Relaxed crystal structures

Nb4CoAl (P4/mcc), relaxed in r2SCAN:
{"group": "P4/mcc", "cell": {"a": 6.248, "c": 5.077}, "sites": [["Nb", "8m", 0.1426, 0.3298, 0], ["Co", "2a", 0, 0, 0.25], ["Al", "2c", 0.5, 0.5, 0.25]]}

Nb4CoCu (P4/mcc), relaxed in r2SCAN:
{"group": "P4/mcc", "cell": {"a": 6.198, "c": 4.927}, "sites": [["Nb", "8m", 0.1503, 0.3352, 0], ["Co", "2a", 0, 0, 0.25], ["Cu", "2c", 0.5, 0.5, 0.25]]}

Nb4CoBe (P4/mcc), relaxed in r2SCAN:
{"group": "P4/mcc", "cell": {"a": 6.054, "c": 4.982}, "sites": [["Nb", "8m", 0.1599, 0.341, 0], ["Co", "2a", 0, 0, 0.25], ["Be", "2c", 0.5, 0.5, 0.25]]}

Nb4FeBe (P4/mcc), relaxed in r2SCAN:
{"group": "P4/mcc", "cell": {"a": 6.142, "c": 4.922}, "sites": [["Nb", "8m", 0.1646, 0.3457, 0], ["Fe", "2a", 0, 0, 0.25], ["Be", "2c", 0.5, 0.5, 0.25]]}

Nb4CoZn (P4/mcc), relaxed in PBEsol:
{"group": "P4/mcc", "cell": {"a": 6.172, "c": 4.975}, "sites": [["Nb", "8m", 0.1443, 0.3332, 0], ["Co", "2a", 0, 0, 0.25], ["Zn", "2c", 0.5, 0.5, 0.25]]}

Nb4CuBe (P4/mcc), relaxed in r2SCAN:
{"group": "P4/mcc", "cell": {"a": 6.153, "c": 4.888}, "sites": [["Nb", "8m", 0.169, 0.3541, 0], ["Cu", "2a", 0, 0, 0.25], ["Be", "2c", 0.5, 0.5, 0.25]]}

Nb4CoBe (I422), relaxed in r2SCAN:
{"group": "I422", "cell": {"a": 6.141, "c": 4.806}, "sites": [["Nb", "8j", 0.1606, 0.6606, 0.25], ["Co", "2a", 0, 0, 0], ["Be", "2b", 0, 0, 0.5]]}

Nb4CoBe (C2), relaxed in r2SCAN:
{"group": "C2", "cell": {"a": 7.814, "b": 6.079, "c": 19.13, "beta": 90.57}, "sites": [["Nb", "4c", 0.0039, 0.0017, 0.5806], ["Nb", "4c", 0.0082, 0.3224, 0.083], ["Nb", "4c", 0.0887, 0.8255, 0.7164], ["Nb", "4c", 0.0992, 0.4985, 0.2212], ["Nb", "4c", 0.1045, 0.5049, 0.3832], ["Nb", "4c", 0.1, 0.8211, 0.8809], ["Nb", "4c", 0.1964, 0, 0.0182], ["Nb", "4c", 0.1967, 0.3236, 0.5179], ["Nb", "4c", 0.1968, 0.3182, 0.6803], ["Nb", "4c", 0.2079, 0.0048, 0.1849], ["Co", "2a", 0, 0.661, 0], ["Co", "4c", 0.0928, 0.1621, 0.7983], ["Co", "4c", 0.2046, 0.6613, 0.1016], ["Be", "2b", 0, 0.6622, 0.5], ["Be", "4c", 0.1104, 0.1612, 0.3041], ["Be", "4c", 0.1992, 0.6633, 0.5992]]}

Nb4CoBe (P4/mbm), relaxed in r2SCAN:
{"group": "P4/mbm", "cell": {"a": 6.129, "c": 9.668}, "sites": [["Nb", "4g", 0.1588, 0.6588, 0], ["Nb", "4h", 0.1584, 0.6584, 0.5], ["Nb", "8k", 0.339, 0.839, 0.2535], ["Co", "4e", 0, 0, 0.1281], ["Be", "4e", 0, 0, 0.3787]]}

Nb4CoBe (F-43m), relaxed in r2SCAN:
{"group": "F-43m", "cell": {"a": 11.414}, "sites": [["Nb", "24f", 0.1986, 0, 0], ["Nb", "24g", 0.5619, 0.25, 0.25], ["Nb", "16e", 0.3825, 0.3825, 0.3825], ["Co", "16e", 0.1725, 0.1725, 0.1725], ["Be", "16e", 0.597, 0.597, 0.597]]}
